Relaxed surfaces of O2MgLi2 (P63/mmc)

Miller indices refer to the conventional cell with roughly a = 3.3 Å, c = 9.8 Å. A slab's termination, or an adsorbate's site, needn't be the most stable one. Unless it was free, the lattice is the bulk crystal's, which may come from another functional.

A (0001) slab (8 Li, 4 Mg and 8 O atoms), relaxed in r2SCAN+rVV10 with the first 10 atoms held:
20
Lattice="3.3636 0 0 -1.6818 2.913 0 0 0 31.4826" pbc="T T F"
Li 0 1.942 11.911
O 0 0 12.444
Li 1.682 0.971 12.977
Mg 0 0 14.82
O 1.682 0.971 14.82
Li 1.682 0.971 16.663
O 0 0 17.196
Li 0 1.942 17.728
Mg 0 0 19.571
O 0 1.942 19.571
Li 1.682 0.971 7.086
O 0 0 7.677
Li 0 1.942 8.224
Mg 0 0 10.069
O 0 1.942 10.069
Li 0 1.942 21.415
O 0 0 21.946
Li 1.682 0.971 22.492
Mg 0 0 24.253
O 1.682 0.971 24.351

A (10-11) slab (32 Li, 16 Mg and 32 O atoms), relaxed in r2SCAN+rVV10 with the first 30 atoms held:
80
Lattice="6.7272 0 0 1.6818 9.9392 0 0 0 25.4603" pbc="T T F"
Li 1.682 9.31 11.03
Li 5.045 9.31 11.03
O 3.364 6.245 11.106
O 6.727 6.245 11.106
O 1.682 3.689 11.338
O 5.045 3.689 11.338
O 3.364 1.133 11.57
O 6.727 1.133 11.57
Li 3.364 8.007 11.646
Li 6.727 8.007 11.646
Mg 1.682 5.96 12.034
Mg 5.045 5.96 12.034
Li 3.364 2.895 12.11
Li 6.727 2.895 12.11
O 1.682 8.232 12.73
O 5.045 8.232 12.73
Mg 3.364 0.564 13.426
Mg 6.727 0.564 13.426
Li 1.682 3.629 13.35
Li 5.045 3.629 13.35
Li 3.364 8.457 13.815
Li 6.727 8.457 13.815
O 1.682 5.391 13.891
O 5.045 5.391 13.891
O 3.364 2.835 14.123
O 6.727 2.835 14.123
O 1.682 0.279 14.355
O 5.045 0.279 14.355
Li 1.682 7.153 14.431
Li 5.045 7.153 14.431
Li 1.665 8.409 6.983
O 6.715 0.269 7.206
Mg 6.725 2.151 7.888
Li 1.627 5.249 7.864
Li 5.1 5.352 7.917
Mg 3.362 2.526 8.149
O 1.67 7.041 8.208
Li 1.27 0.032 8.442
Li 5.425 0.052 8.436
O 5.065 7.103 8.429
O 6.732 4.163 8.467
O 3.359 4.381 8.567
O 1.739 1.837 8.775
O 4.985 1.846 8.781
Li 5.023 8.8 8.996
Mg 3.306 7.024 9.259
Mg 6.802 7.136 9.296
Li 1.589 3.63 9.408
Li 5.135 3.646 9.388
O 3.435 9.09 10.035
O 6.651 9.097 10.036
Li 3.366 4.511 10.536
Li 6.723 4.517 10.561
Mg 1.696 1.311 10.66
Mg 5.032 1.331 10.666
Mg 3.35 5.213 14.8
Mg 6.741 5.193 14.794
Li 1.679 2.013 14.925
Li 5.05 2.007 14.899
O 3.292 7.374 15.425
O 6.803 7.367 15.424
Li 3.457 2.894 16.052
Li 6.638 2.878 16.072
Mg 6.652 9.327 16.164
Mg 3.422 9.44 16.201
Li 1.705 7.663 16.464
O 3.306 4.687 16.685
O 6.788 4.678 16.68
O 1.686 2.143 16.893
O 5.041 2.361 16.993
Li 3.775 6.492 17.018
Li 6.347 6.472 17.024
O 1.662 9.36 17.031
Mg 1.683 3.998 17.311
O 5.057 9.422 17.252
Li 6.673 1.172 17.543
Li 3.418 1.275 17.596
Mg 5.048 4.374 17.573
O 5.058 6.256 18.254
Li 5.062 8.054 18.477

A (0001) slab (16 Li, 8 Mg and 16 O atoms), relaxed in r2SCAN+rVV10 with the first 22 atoms held:
40
Lattice="3.3636 0 0 0 5.826 0 0 0 33.3254" pbc="T T F"
O 0 0 11.911
O 1.682 2.913 11.911
Li 1.682 0.971 12.444
Li 0 3.884 12.444
Mg 0 0 14.287
O 1.682 0.971 14.287
Mg 1.682 2.913 14.287
O 0 3.884 14.287
Li 1.682 0.971 16.13
Li 0 3.884 16.13
O 0 0 16.663
O 1.682 2.913 16.663
Li 0 1.942 17.196
Li 1.682 4.855 17.196
Mg 0 0 19.038
O 0 1.942 19.038
Mg 1.682 2.913 19.038
O 1.682 4.855 19.038
Li 0 1.942 20.881
Li 1.682 4.855 20.881
O 0 0 21.414
O 1.682 2.913 21.414
Li 1.682 5.732 6.659
O 0 0.345 7.03
Li 0 2.014 7.559
Mg 0 5.775 8.981
O 0 2.013 9.405
O 1.682 4.829 9.364
Mg 1.682 2.966 9.84
Li 1.682 5.05 11.224
Li 0 1.792 11.312
Li 1.682 1.121 22.013
Li 0 3.689 22.102
Mg 0 5.773 23.486
O 1.682 0.9 23.92
O 0 3.91 23.962
Mg 1.682 2.964 24.344
Li 1.682 0.899 25.767
O 1.682 2.568 26.295
Li 0 3.007 26.666

A (0001) slab (12 Li, 6 Mg and 12 O atoms), relaxed in r2SCAN+rVV10 with the first 13 atoms held:
30
Lattice="3.3636 0 0 -1.6818 2.913 0 0 0 40.9853" pbc="T T F"
Mg 0 0 14.82
O 1.682 0.971 14.82
Li 1.682 0.971 16.663
O 0 0 17.196
Li 0 1.942 17.728
Mg 0 0 19.571
O 0 1.942 19.571
Li 0 1.942 21.414
O 0 0 21.947
Li 1.682 0.971 22.48
Mg 0 0 24.323
O 1.682 0.971 24.323
Li 1.682 0.971 26.165
Li 1.682 0.971 7.086
O 0 0 7.677
Li 0 1.942 8.224
Mg 0 0 10.069
O 0 1.942 10.069
Li 0 1.942 11.911
O 0 0 12.444
Li 1.682 0.971 12.977
O 0 0 26.698
Li 0 1.942 27.231
Mg 0 0 29.074
O 0 1.942 29.074
Li 0 1.942 30.918
O 0 0 31.449
Li 1.682 0.971 31.995
Mg 0 0 33.756
O 1.682 0.971 33.854
